Relaxed structures from a DFT study of the intrinsic stacking fault on (111) in a random fcc Cu0.917Ga0.083 alloy

They can include metastable forms and reference structures, such as a clean host or a free molecule. Learned potentials proposed many of the starting structures, and made any amorphous part.

The alloy (Cu66Ga6), relaxed in r2SCAN:
72
Lattice="7.6391 -4.4104 0 0 8.8209 0 -1.2732 0.7351 12.4732" pbc="T T T"
Cu 3.827 -0.744 1.05
Cu 2.519 5.86 1.03
Cu 5.102 5.868 1.048
Cu 6.379 -0.746 1.065
Cu -0.003 1.468 1.074
Cu 2.527 1.481 1.075
Ga 5.1 1.48 1.062
Cu 1.265 3.676 1.065
Cu 3.802 3.683 1.061
Cu 6.369 3.685 1.067
Cu 0.005 5.881 1.068
Cu 1.256 8.08 1.065
Cu 6.374 -2.216 3.14
Cu 2.536 0.004 3.13
Cu 1.267 2.204 3.138
Cu 0.007 4.411 3.141
Cu 2.526 4.386 3.148
Cu 5.095 4.388 3.14
Cu 1.252 6.614 3.142
Ga 3.779 6.579 3.078
Cu 0 8.819 3.139
Cu 5.097 0.001 3.152
Cu 3.809 2.2 3.153
Cu 6.371 2.21 3.159
Cu 2.549 -1.468 5.222
Cu 1.301 0.725 5.178
Cu 3.823 0.755 5.229
Cu 6.387 0.759 5.227
Cu 2.559 2.945 5.21
Cu 5.093 2.935 5.22
Cu 0.031 2.955 5.199
Cu 3.824 5.133 5.226
Cu 6.375 5.12 5.204
Cu 1.28 5.153 5.226
Cu 0.009 7.345 5.212
Ga 5.131 -1.443 5.273
Ga 0.064 1.438 7.24
Cu 3.818 -0.728 7.314
Cu 6.397 -0.709 7.331
Cu 2.58 1.474 7.291
Cu 5.101 1.477 7.305
Cu 1.299 3.695 7.284
Cu 3.826 3.672 7.293
Cu 6.363 3.65 7.283
Cu 0.01 5.885 7.299
Cu 2.551 5.878 7.302
Cu 5.091 5.859 7.319
Cu 1.293 8.063 7.289
Ga 6.305 -2.17 9.445
Cu 2.544 0.002 9.366
Cu 5.078 0.029 9.377
Cu 1.278 2.227 9.365
Cu 3.82 2.213 9.363
Cu 6.361 2.205 9.367
Cu 0.012 4.44 9.387
Cu 2.546 4.417 9.364
Cu 5.07 4.392 9.382
Cu 1.269 6.614 9.362
Cu 3.789 6.619 9.376
Cu -0.018 8.805 9.361
Cu 3.829 0.73 11.438
Cu 5.095 2.941 11.441
Cu 2.543 2.961 11.433
Cu 1.273 5.148 11.445
Cu -0.016 7.335 11.438
Cu 2.544 7.336 11.445
Cu 5.066 -1.457 11.491
Ga 1.263 0.727 11.458
Cu 6.367 0.742 11.455
Cu -0.004 2.964 11.476
Cu 3.807 5.147 11.454
Cu 6.341 5.134 11.47

The alloy (Cu66Ga6), relaxed in r2SCAN:
72
Lattice="7.6391 -4.4104 0 0 8.8209 0 0 -1.4701 12.4742" pbc="T T T"
Cu 6.368 -3.674 1.049
Cu 5.081 2.932 1.021
Cu 1.279 5.139 1.05
Cu 3.794 5.152 1.022
Cu 2.535 -1.478 1.063
Cu 5.075 -1.481 1.06
Cu 1.26 0.741 1.074
Cu 3.807 0.738 1.069
Ga 6.364 0.723 1.059
Cu 0.002 2.926 1.067
Cu 2.538 2.945 1.053
Cu 0.002 7.353 1.054
Cu 3.807 -2.199 3.124
Cu 6.367 -2.2 3.143
Cu 0.009 -0.005 3.136
Cu 2.54 -0.007 3.135
Cu 1.274 2.206 3.138
Cu 3.796 2.185 3.147
Cu 6.364 2.191 3.142
Cu 2.521 4.41 3.14
Ga 5.051 4.391 3.067
Cu 1.275 6.615 3.135
Cu 5.08 -0.01 3.154
Cu 0.006 4.407 3.155
Cu 2.577 -1.479 5.184
Cu 5.097 -1.45 5.223
Cu 3.834 0.741 5.215
Cu 6.369 0.732 5.223
Cu 1.308 0.751 5.199
Cu 2.552 2.949 5.225
Cu 5.096 2.931 5.22
Cu 0.022 2.966 5.226
Cu 1.283 5.143 5.217
Cu 3.823 5.149 5.216
Cu 0.01 7.327 5.202
Ga 6.408 -3.648 5.261
Ga 1.335 -0.763 7.238
Cu 5.092 -2.934 7.306
Cu 3.856 -0.732 7.29
Cu 6.377 -0.729 7.299
Cu 0.031 1.494 7.323
Cu 2.574 1.492 7.285
Cu 5.102 1.468 7.292
Cu 1.285 3.679 7.297
Cu 3.826 3.673 7.298
Cu 6.361 3.657 7.31
Cu 0 5.858 7.289
Cu 2.569 5.859 7.288
Ga 7.581 -4.384 9.432
Cu 3.819 -2.206 9.366
Cu 6.349 -2.18 9.377
Cu 2.554 0.02 9.362
Cu 5.095 0.009 9.361
Cu 7.636 -0.001 9.369
Cu 1.286 2.23 9.385
Cu 3.821 2.211 9.364
Cu 6.347 2.189 9.378
Cu 2.543 4.407 9.362
Cu 5.061 4.415 9.378
Cu 1.261 6.602 9.366
Cu 5.093 -1.47 11.434
Cu 6.362 0.737 11.432
Cu 3.817 0.754 11.434
Cu 0.004 2.94 11.445
Cu 2.546 2.942 11.439
Cu 5.082 2.94 11.446
Cu 1.267 5.128 11.439
Cu 3.815 5.133 11.442
Cu 6.339 -3.67 11.484
Ga 2.543 -1.476 11.467
Cu 1.27 0.753 11.47
Cu 7.618 2.927 11.47

The alloy (Cu66Ga6), relaxed in r2SCAN:
72
Lattice="7.6391 -4.4104 0 0 8.8209 0 1.2732 0.7351 12.4669" pbc="T T T"
Cu 5.087 2.955 1.041
Cu 1.284 5.139 1.047
Cu 3.807 5.139 1.038
Cu 5.074 -1.475 1.054
Cu 7.646 -1.48 1.059
Cu 1.265 0.739 1.07
Cu 3.808 0.748 1.063
Ga 6.363 0.738 1.055
Cu 2.545 2.946 1.055
Cu 7.643 2.946 1.055
Cu 6.371 5.144 1.052
Cu 2.534 7.341 1.061
Cu 7.651 -2.949 3.131
Cu 3.797 -0.725 3.134
Cu 6.358 -0.724 3.136
Cu 2.545 1.467 3.125
Cu 5.085 1.481 3.138
Cu 7.651 1.48 3.14
Cu 1.284 3.676 3.126
Cu 3.816 3.66 3.124
Cu 6.378 3.665 3.134
Cu 2.533 5.876 3.127
Ga 5.083 5.871 3.13
Cu 1.273 8.082 3.133
Cu 5.081 -1.466 5.225
Ga 7.647 -1.462 5.211
Cu 1.277 0.71 5.195
Cu 3.846 0.721 5.183
Cu 6.367 0.749 5.216
Cu 5.105 2.936 5.215
Cu 7.64 2.935 5.215
Cu 2.57 2.95 5.198
Cu 3.814 5.143 5.224
Cu 6.368 5.124 5.231
Cu 1.285 5.16 5.221
Cu 2.544 7.344 5.216
Ga 2.602 1.434 7.23
Cu 7.636 -2.956 7.296
Cu 3.837 -0.764 7.292
Cu 6.366 -0.732 7.294
Cu 5.125 1.465 7.294
Cu 7.645 1.475 7.293
Cu 1.29 3.693 7.304
Cu 3.845 3.691 7.288
Cu 6.372 3.67 7.297
Cu 2.553 5.88 7.298
Cu 5.093 5.873 7.297
Cu 1.267 8.06 7.287
Cu 6.336 -2.2 9.365
Cu 2.535 -0.016 9.358
Cu 5.093 -0.004 9.363
Cu 7.621 0.028 9.366
Ga 1.22 2.242 9.422
Cu 3.825 2.225 9.36
Cu 6.367 2.213 9.359
Cu 2.556 4.434 9.376
Cu 5.094 4.417 9.369
Cu 7.622 4.399 9.374
Cu 1.269 6.614 9.361
Cu 3.816 6.609 9.365
Cu 5.093 -1.486 11.441
Cu 6.369 0.737 11.429
Cu 7.636 2.947 11.428
Cu 5.096 2.963 11.434
Cu 1.277 5.148 11.436
Cu 3.821 5.148 11.444
Cu 6.359 5.15 11.446
Cu 2.542 7.336 11.435
Cu 7.615 -1.462 11.474
Cu 1.257 0.725 11.465
Ga 3.824 0.734 11.458
Cu 2.546 2.962 11.468

The alloy (Cu66Ga6), relaxed in r2SCAN:
72
Lattice="7.6391 -4.4104 0 0 8.8209 0 -1.2732 0.7351 12.4816" pbc="T T T"
Cu 5.071 -1.469 1.032
Ga 6.361 0.742 1.044
Cu 0.001 2.927 1.046
Cu 5.083 2.951 1.036
Cu 1.279 5.136 1.043
Cu 3.788 5.129 1.003
Cu 6.369 5.141 1.028
Cu 1.259 0.738 1.078
Cu 3.805 0.749 1.067
Cu 2.536 2.942 1.051
Cu 2.53 7.339 1.059
Cu 0.001 7.356 1.053
Ga 5.034 5.848 3.05
Cu 3.79 -0.72 3.13
Cu 6.357 -0.722 3.124
Cu -0.007 1.467 3.132
Cu 2.536 1.469 3.129
Cu 5.08 1.478 3.142
Cu 1.27 3.672 3.121
Cu 3.796 3.65 3.113
Cu 6.367 3.661 3.122
Cu 0.004 5.887 3.13
Cu 2.514 5.875 3.124
Cu 1.268 8.087 3.131
Ga 6.363 -2.154 5.218
Cu 2.548 0.004 5.204
Cu 5.082 0.032 5.22
Cu 1.303 2.215 5.191
Cu 3.827 2.215 5.204
Cu 6.372 2.203 5.203
Cu 0.015 4.438 5.201
Cu 2.553 4.412 5.203
Cu 5.09 4.4 5.197
Cu 1.277 6.613 5.204
Cu 3.801 6.623 5.207
Cu 0.012 8.799 5.201
Cu 3.833 -0.736 7.287
Cu 6.382 -0.712 7.306
Ga 0.114 1.41 7.3
Cu 2.605 1.47 7.289
Cu 5.109 1.479 7.29
Cu 6.372 3.649 7.285
Cu 1.305 3.692 7.287
Cu 3.834 3.68 7.287
Cu 0.01 5.879 7.292
Cu 2.558 5.869 7.285
Cu 5.098 5.871 7.285
Cu 1.308 8.041 7.292
Ga 6.314 -2.175 9.421
Cu 2.555 -0.004 9.363
Cu 5.078 0.028 9.367
Cu 1.295 2.23 9.379
Cu 3.832 2.218 9.361
Cu 6.367 2.2 9.369
Cu 0.011 4.428 9.379
Cu 2.555 4.415 9.371
Cu 5.084 4.4 9.372
Cu 1.276 6.6 9.364
Cu 3.792 6.617 9.36
Cu -0.007 8.79 9.378
Cu 3.824 0.74 11.431
Cu 6.37 0.735 11.443
Cu 2.551 2.963 11.444
Cu 5.093 2.951 11.431
Cu 1.27 5.14 11.438
Cu 3.814 5.146 11.445
Cu -0.003 7.329 11.442
Cu 2.547 7.336 11.436
Cu 5.067 -1.464 11.466
Ga 1.277 0.729 11.472
Cu -0.002 2.954 11.475
Cu 6.354 5.133 11.472

The alloy (Cu66Ga6), relaxed in r2SCAN:
72
Lattice="7.6391 -4.4104 0 0 8.8209 0 0 -1.4701 12.4758" pbc="T T T"
Cu 6.37 -3.684 1.031
Cu 5.077 -1.477 1.029
Ga 6.365 0.735 1.049
Cu 0.004 2.923 1.046
Cu 2.537 2.938 1.049
Cu 5.079 2.946 1.042
Cu 1.279 5.137 1.043
Cu 3.788 5.128 1.008
Cu 2.534 -1.48 1.058
Cu 1.262 0.734 1.061
Cu 3.805 0.746 1.061
Cu 0.001 7.349 1.062
Ga 5.047 -2.968 3.061
Cu 1.272 -0.731 3.127
Cu 3.802 -0.722 3.121
Cu 6.365 -0.737 3.134
Cu 0.006 1.463 3.128
Cu 2.541 1.469 3.12
Cu 5.085 1.473 3.143
Cu 1.276 3.678 3.116
Cu 3.802 3.655 3.121
Cu 6.369 3.661 3.125
Cu 0.007 5.884 3.143
Cu 2.518 5.88 3.122
Cu 3.817 -2.197 5.197
Cu 0.011 -0.017 5.201
Cu 2.571 -0.001 5.178
Cu 5.097 0.025 5.208
Cu 1.307 2.232 5.172
Cu 3.832 2.216 5.193
Cu 6.373 2.21 5.206
Cu 0.02 4.44 5.203
Cu 2.552 4.421 5.2
Cu 5.097 4.405 5.209
Cu 1.284 6.619 5.2
Ga 6.402 -2.176 5.267
Ga 1.331 0.761 7.231
Cu 6.359 -3.681 7.306
Cu 2.566 -1.479 7.271
Cu 5.087 -1.46 7.298
Cu 3.859 0.743 7.279
Cu 6.381 0.744 7.288
Cu 5.101 2.938 7.273
Cu 0.025 2.976 7.308
Cu 2.572 2.968 7.274
Cu 1.285 5.153 7.277
Cu 3.819 5.15 7.284
Cu 0.007 7.342 7.283
Ga 7.59 -4.432 9.418
Cu 3.826 -2.213 9.355
Cu 6.353 -2.191 9.374
Cu 2.561 0.002 9.351
Cu 5.099 0.002 9.36
Cu 7.636 0.002 9.371
Cu 1.277 2.211 9.367
Cu 3.82 2.21 9.366
Cu 6.348 2.188 9.37
Cu 2.539 4.403 9.36
Cu 5.057 4.407 9.362
Cu 1.271 6.591 9.358
Cu 5.095 -1.47 11.435
Cu 6.359 0.738 11.436
Cu 3.819 0.751 11.435
Cu 0.004 2.935 11.437
Cu 2.539 2.932 11.437
Cu 5.082 2.935 11.446
Cu 1.268 5.124 11.445
Cu 3.815 5.126 11.439
Cu 6.343 -3.679 11.457
Ga 2.551 -1.481 11.451
Cu 1.269 0.743 11.457
Cu 7.621 2.913 11.473

The alloy (Cu66Ga6), relaxed in r2SCAN:
72
Lattice="7.6391 -4.4104 0 0 8.8209 0 1.2732 0.7351 12.4757" pbc="T T T"
Cu 5.081 -1.475 1.029
Cu 7.644 -1.482 1.049
Ga 6.358 0.737 1.048
Cu 5.075 2.948 1.044
Cu 1.275 5.142 1.048
Cu 3.785 5.13 1.013
Cu 6.371 5.136 1.031
Cu 2.531 7.342 1.049
Cu 1.259 0.738 1.054
Cu 3.8 0.743 1.055
Cu 2.534 2.943 1.054
Cu 7.638 2.946 1.051
Cu 7.643 -2.95 3.122
Cu 3.803 -0.727 3.113
Cu 6.365 -0.736 3.139
Cu 2.538 1.466 3.116
Cu 5.081 1.47 3.136
Cu 7.642 1.474 3.141
Cu 1.275 3.675 3.122
Cu 3.801 3.652 3.126
Cu 6.367 3.653 3.123
Ga 5.052 5.847 3.054
Cu 2.522 5.879 3.12
Cu 1.271 8.087 3.117
Cu 2.573 -0.011 5.168
Cu 5.096 0.022 5.21
Cu 7.659 0.023 5.212
Cu 1.306 2.219 5.18
Cu 3.832 2.211 5.195
Cu 6.369 2.201 5.204
Cu 2.553 4.415 5.205
Cu 5.098 4.398 5.208
Cu 7.651 4.383 5.186
Cu 1.285 6.612 5.192
Cu 3.823 6.619 5.197
Ga 6.407 -2.182 5.265
Ga 1.333 0.704 7.229
Cu 5.093 -1.462 7.293
Cu 7.675 -1.445 7.314
Cu 3.854 0.737 7.274
Cu 6.379 0.743 7.286
Cu 5.101 2.938 7.273
Cu 7.641 2.916 7.266
Cu 2.572 2.96 7.27
Cu 3.825 5.144 7.277
Cu 6.368 5.124 7.299
Cu 1.287 5.151 7.275
Cu 2.571 7.327 7.27
Cu 5.1 1.481 9.343
Cu 3.82 3.683 9.346
Cu 2.545 5.882 9.349
Ga 7.595 -2.913 9.422
Cu 3.816 -0.738 9.35
Cu 6.354 -0.711 9.357
Cu 2.547 1.488 9.352
Cu 7.645 1.473 9.354
Cu 1.286 3.705 9.375
Cu 6.354 3.659 9.364
Cu 5.064 5.881 9.362
Cu 1.27 8.071 9.351
Cu 5.091 -1.482 11.441
Ga 3.816 0.731 11.438
Cu 6.366 0.741 11.425
Cu 7.63 2.949 11.435
Cu 5.082 2.957 11.439
Cu 1.275 5.15 11.437
Cu 3.801 5.141 11.434
Cu 2.539 7.335 11.431
Cu 7.638 -1.452 11.456
Cu 1.265 0.728 11.45
Cu 2.538 2.956 11.451
Cu 6.343 5.14 11.463

The alloy (Cu66Ga6), relaxed in r2SCAN:
72
Lattice="7.6387 -4.4102 0 0 8.8204 0 -1.2731 0.735 12.4796" pbc="T T T"
Cu -0.003 1.468 1.039
Cu 2.566 1.458 1.03
Cu 1.303 3.661 1.048
Cu 5.101 -2.932 1.066
Cu 6.363 -0.754 1.061
Cu 1.293 -0.722 1.059
Cu 3.832 -0.734 1.057
Cu 5.096 1.463 1.064
Cu 3.837 3.678 1.057
Cu 6.365 3.7 1.081
Ga 0.065 5.855 1.139
Cu 2.587 5.886 1.056
Cu 3.839 -2.199 3.136
Cu 6.357 -2.221 3.147
Cu 2.57 -0.014 3.132
Cu 5.098 -0.01 3.143
Ga 1.286 2.18 3.109
Cu 3.84 2.202 3.125
Cu 2.575 4.421 3.131
Cu 5.092 4.411 3.144
Cu -0.014 8.801 3.141
Cu 6.355 2.205 3.154
Cu -0.013 4.386 3.165
Cu 1.301 6.635 3.165
Cu 2.561 -1.462 5.217
Cu 5.096 -1.475 5.216
Cu 1.24 0.701 5.181
Cu 3.839 0.723 5.193
Cu 6.353 0.73 5.23
Cu -0.024 2.919 5.232
Cu 2.564 2.943 5.197
Cu 5.091 2.941 5.204
Cu 6.347 5.133 5.229
Ga 1.269 5.159 5.245
Cu 3.832 5.151 5.217
Cu -0.021 7.352 5.229
Ga 2.477 1.429 7.207
Cu 3.824 -0.755 7.285
Cu 6.351 -0.739 7.305
Cu -0.039 1.458 7.302
Cu 5.091 1.464 7.281
Cu 1.248 3.678 7.308
Cu 3.817 3.689 7.287
Cu 6.351 3.671 7.289
Cu -0.02 5.881 7.331
Cu 2.549 5.887 7.32
Cu 5.082 5.884 7.292
Cu 1.245 8.058 7.302
Cu 3.816 -2.193 9.375
Cu 6.36 -2.197 9.365
Cu 2.532 -0.019 9.365
Cu 5.101 -0.015 9.376
Cu 1.247 2.206 9.379
Ga 3.798 2.203 9.36
Cu 6.365 2.208 9.379
Cu -0.006 4.414 9.382
Cu 2.526 4.437 9.379
Cu 5.09 4.445 9.357
Cu 1.27 6.615 9.385
Cu -0.01 8.818 9.374
Cu 6.384 -3.638 11.444
Cu 5.097 -1.46 11.449
Cu 0 2.947 11.445
Cu 2.554 -1.459 11.452
Cu 1.278 0.736 11.454
Cu 3.813 0.729 11.452
Cu 6.378 0.73 11.464
Cu 2.531 2.956 11.46
Ga 5.107 3.009 11.486
Cu 1.279 5.153 11.456
Cu 3.813 5.187 11.461
Cu 0.025 7.356 11.451

The alloy (Cu66Ga6), relaxed in r2SCAN:
72
Lattice="7.6387 -4.4102 0 0 8.8204 0 0 -1.4701 12.4738" pbc="T T T"
Cu 2.569 -1.467 1.034
Cu 5.106 -1.476 1.043
Cu 7.632 -1.483 1.049
Cu 1.275 0.746 1.038
Cu 3.832 0.742 1.049
Cu 2.557 2.932 1.048
Cu 6.372 -3.665 1.057
Cu 6.358 0.725 1.076
Cu 5.088 2.953 1.076
Ga 1.286 5.136 1.067
Cu 3.844 5.145 1.052
Cu 0.019 7.381 1.09
Cu 3.837 -2.216 3.133
Cu 6.366 -2.21 3.137
Ga 2.545 -0.007 3.114
Cu 5.104 -0.007 3.132
Cu 7.623 -0.011 3.147
Cu 1.256 2.208 3.127
Cu 3.838 2.215 3.13
Cu 2.561 4.414 3.139
Cu 5.106 4.414 3.139
Cu 1.255 6.602 3.147
Cu 7.621 -4.407 3.15
Cu 6.357 2.203 3.15
Cu 6.363 -3.677 5.225
Cu 2.512 -1.499 5.185
Cu 5.11 -1.482 5.199
Cu 7.62 -1.476 5.222
Cu 1.246 0.724 5.224
Cu 3.834 0.737 5.198
Cu 6.366 0.735 5.21
Cu 5.105 2.946 5.226
Cu 7.616 2.931 5.227
Ga 2.542 2.953 5.223
Cu 1.251 5.149 5.223
Cu 3.828 5.152 5.214
Ga 3.755 -0.77 7.209
Cu 5.095 -2.962 7.288
Cu 7.627 -2.944 7.303
Cu 1.233 -0.743 7.293
Cu 6.369 -0.74 7.284
Cu 2.522 1.475 7.301
Cu 5.093 1.478 7.287
Cu 7.63 1.468 7.29
Cu 1.254 3.676 7.31
Cu 3.822 3.679 7.313
Cu 6.359 3.677 7.297
Cu 2.523 5.855 7.299
Cu 3.814 -2.221 9.371
Cu 6.378 -2.226 9.372
Cu 0.002 0.003 9.371
Cu 2.526 0.001 9.372
Ga 5.089 0 9.373
Cu 1.274 2.206 9.374
Cu 3.807 2.227 9.373
Cu 6.37 2.227 9.364
Cu 0.014 4.409 9.374
Cu 2.546 4.408 9.375
Cu 5.095 4.412 9.372
Cu 1.272 6.617 9.369
Cu 6.374 -3.675 11.441
Cu 2.554 -1.463 11.448
Cu 1.28 0.736 11.44
Cu 0.014 2.922 11.446
Cu 2.56 2.942 11.44
Cu 1.308 5.161 11.437
Cu 3.837 5.151 11.438
Cu 0.021 7.38 11.445
Cu 5.1 -1.481 11.458
Cu 3.812 0.744 11.455
Ga 6.413 0.774 11.53
Cu 5.093 2.967 11.45

The alloy (Cu66Ga6), relaxed in r2SCAN:
72
Lattice="7.6387 -4.4102 0 0 8.8204 0 1.2731 0.735 12.4732" pbc="T T T"
Cu 5.102 -1.475 1.043
Cu 7.629 -1.483 1.038
Cu 1.277 0.742 1.035
Cu 3.834 0.731 1.041
Cu 2.559 2.939 1.033
Cu 3.84 5.154 1.048
Cu 2.566 7.363 1.041
Cu 6.359 0.721 1.071
Cu 5.094 2.954 1.07
Cu 7.665 2.973 1.091
Ga 1.286 5.144 1.065
Cu 6.372 5.153 1.056
Cu 7.627 -2.942 3.129
Cu 3.836 -0.75 3.113
Cu 6.363 -0.74 3.133
Ga 2.546 1.467 3.12
Cu 5.108 1.471 3.133
Cu 7.628 1.479 3.143
Cu 1.254 3.675 3.139
Cu 3.828 3.681 3.124
Cu 6.372 3.678 3.131
Cu 2.547 5.891 3.139
Cu 5.106 5.883 3.115
Cu 1.276 8.085 3.144
Cu 5.093 -1.468 5.207
Cu 7.628 -1.475 5.221
Cu 1.249 0.726 5.231
Cu 3.792 0.71 5.177
Cu 6.377 0.719 5.195
Cu 2.527 2.933 5.217
Cu 5.104 2.941 5.197
Cu 7.636 2.934 5.209
Cu 1.254 5.138 5.22
Ga 3.814 5.148 5.216
Cu 6.373 5.145 5.218
Cu 2.526 7.352 5.224
Ga 5.032 1.433 7.2
Cu 7.63 -2.94 7.298
Cu 3.795 -0.759 7.299
Cu 6.365 -0.761 7.29
Cu 2.51 1.463 7.296
Cu 7.64 1.458 7.287
Cu 1.26 3.667 7.299
Cu 3.796 3.68 7.297
Cu 6.366 3.684 7.289
Cu 2.527 5.878 7.308
Cu 5.092 5.88 7.307
Cu 1.263 8.083 7.292
Cu 6.367 -2.205 9.369
Cu 2.544 0.003 9.37
Cu 5.088 -0.017 9.37
Cu 7.65 -0.026 9.37
Cu 1.273 2.206 9.37
Cu 3.803 2.209 9.366
Ga 6.362 2.204 9.366
Cu 2.546 4.411 9.368
Cu 5.079 4.432 9.371
Cu 7.64 4.433 9.368
Cu 1.286 6.613 9.368
Cu 3.818 6.614 9.369
Cu 5.108 -1.462 11.436
Cu 7.645 -1.471 11.443
Cu 3.828 0.743 11.448
Cu 1.292 0.765 11.449
Cu 2.554 2.941 11.433
Cu 1.289 5.128 11.439
Cu 3.832 5.149 11.436
Cu 2.581 7.366 11.433
Cu 6.376 0.723 11.456
Cu 5.088 2.951 11.451
Ga 7.69 2.984 11.529
Cu 6.363 5.175 11.455

The alloy (Cu66Ga6), relaxed in r2SCAN:
72
Lattice="7.6387 -4.4102 0 0 8.8204 0 -1.2731 0.735 12.472" pbc="T T T"
Cu 2.566 -1.455 1.036
Cu 5.1 -1.476 1.047
Cu 1.277 0.74 1.03
Cu 3.832 0.73 1.04
Cu -0.009 2.923 1.037
Cu 2.556 2.939 1.03
Cu 3.839 5.153 1.049
Cu 6.369 -3.67 1.055
Cu 6.356 0.719 1.079
Cu 5.093 2.95 1.075
Ga 1.291 5.147 1.059
Cu 0.023 7.383 1.095
Cu 5.1 -2.94 3.118
Cu 3.839 -0.749 3.113
Cu 6.358 -0.746 3.131
Cu -0.02 1.462 3.117
Ga 2.554 1.462 3.117
Cu 5.109 1.469 3.137
Cu 1.251 3.676 3.126
Cu 3.833 3.689 3.124
Cu 6.363 3.678 3.134
Cu -0.02 5.893 3.144
Cu 2.555 5.905 3.13
Cu 1.269 8.083 3.137
Cu 3.83 -2.198 5.2
Cu 6.352 -2.207 5.203
Cu 2.548 -0.039 5.184
Cu 5.098 -0.008 5.206
Cu 1.224 2.204 5.187
Cu 3.841 2.205 5.205
Cu 6.361 2.212 5.215
Cu -0.032 4.416 5.204
Ga 2.536 4.434 5.216
Cu 5.106 4.413 5.205
Cu 1.253 6.623 5.211
Cu -0.016 8.814 5.208
Ga 2.485 1.42 7.206
Cu 3.82 -0.76 7.281
Cu 6.358 -0.746 7.292
Cu -0.042 1.464 7.292
Cu 5.103 1.454 7.283
Cu 1.244 3.681 7.288
Cu 3.826 3.68 7.289
Cu 6.358 3.668 7.29
Cu -0.011 5.874 7.296
Cu 2.539 5.89 7.305
Cu 5.088 5.879 7.295
Cu 1.248 8.057 7.292
Cu 6.364 -2.205 9.374
Cu 0 0.002 9.366
Cu 2.541 -0.02 9.368
Cu 5.106 -0.028 9.365
Cu 1.259 2.208 9.358
Ga 3.816 2.2 9.361
Cu 6.382 2.2 9.368
Cu -0.001 4.41 9.365
Cu 2.538 4.429 9.365
Cu 5.099 4.431 9.371
Cu 1.273 6.614 9.369
Cu 3.82 6.612 9.371
Cu 6.387 -3.649 11.447
Cu 2.562 -1.46 11.435
Cu 5.098 -1.473 11.442
Cu 1.283 0.745 11.441
Cu 6.379 0.715 11.441
Cu 0.01 2.939 11.425
Cu 1.285 5.149 11.425
Cu 0.033 7.369 11.43
Cu 3.83 0.722 11.454
Cu 2.543 2.951 11.451
Ga 5.14 2.981 11.524
Cu 3.815 5.172 11.456

The alloy (Cu66Ga6), relaxed in r2SCAN:
72
Lattice="7.6387 -4.4102 0 0 8.8204 0 0 -1.4701 12.4754" pbc="T T T"
Cu 2.566 -1.454 1.04
Cu 5.102 -1.478 1.044
Cu 7.632 -1.489 1.04
Cu 1.276 0.736 1.028
Cu 3.835 0.73 1.029
Cu 2.562 2.937 1.022
Cu 3.843 5.152 1.042
Cu 6.37 -3.674 1.054
Cu 6.357 0.717 1.077
Cu 5.094 2.947 1.06
Ga 1.288 5.141 1.05
Cu 0.019 7.376 1.088
Cu 5.102 -2.934 3.115
Cu 7.621 -2.947 3.126
Cu 1.264 -0.739 3.135
Cu 3.838 -0.743 3.113
Cu 6.359 -0.745 3.131
Ga 2.551 1.464 3.103
Cu 5.108 1.473 3.13
Cu 7.62 1.474 3.142
Cu 1.251 3.675 3.129
Cu 3.834 3.695 3.114
Cu 6.36 3.675 3.134
Cu 2.555 5.902 3.126
Cu 7.617 -4.418 5.207
Cu 3.825 -2.193 5.192
Cu 6.361 -2.208 5.199
Cu 2.52 -0.016 5.183
Cu 5.103 -0.003 5.192
Cu 7.612 -0.001 5.209
Cu 1.242 2.195 5.207
Cu 3.831 2.226 5.181
Cu 6.363 2.211 5.209
Ga 2.53 4.432 5.221
Cu 5.101 4.422 5.193
Cu 1.247 6.627 5.204
Ga 3.761 0.764 7.209
Cu 6.357 -3.68 7.276
Cu 2.526 -1.484 7.274
Cu 5.089 -1.493 7.263
Cu 7.622 -1.471 7.283
Cu 1.231 0.729 7.282
Cu 6.364 0.742 7.283
Cu 7.628 2.941 7.288
Cu 2.517 2.955 7.291
Cu 5.095 2.961 7.279
Cu 3.821 5.147 7.297
Cu 1.249 5.154 7.303
Cu 7.636 -4.415 9.369
Cu 3.809 -2.234 9.375
Cu 6.376 -2.243 9.36
Ga 5.093 -0.054 9.355
Cu 2.529 -0.003 9.358
Cu 1.272 2.202 9.365
Cu 3.817 2.213 9.352
Cu 6.375 2.212 9.371
Cu 0.021 4.401 9.369
Cu 2.549 4.408 9.367
Cu 5.093 4.402 9.368
Cu 1.276 6.62 9.362
Cu 6.374 -3.685 11.448
Cu 2.557 -1.464 11.442
Cu 1.284 0.732 11.432
Cu 3.822 0.739 11.435
Cu 0.015 2.915 11.441
Cu 2.564 2.938 11.425
Cu 5.093 2.959 11.448
Cu 3.837 5.147 11.445
Cu 1.312 5.16 11.436
Cu 5.109 -1.494 11.459
Ga 6.417 0.763 11.511
Cu 0.023 7.372 11.45
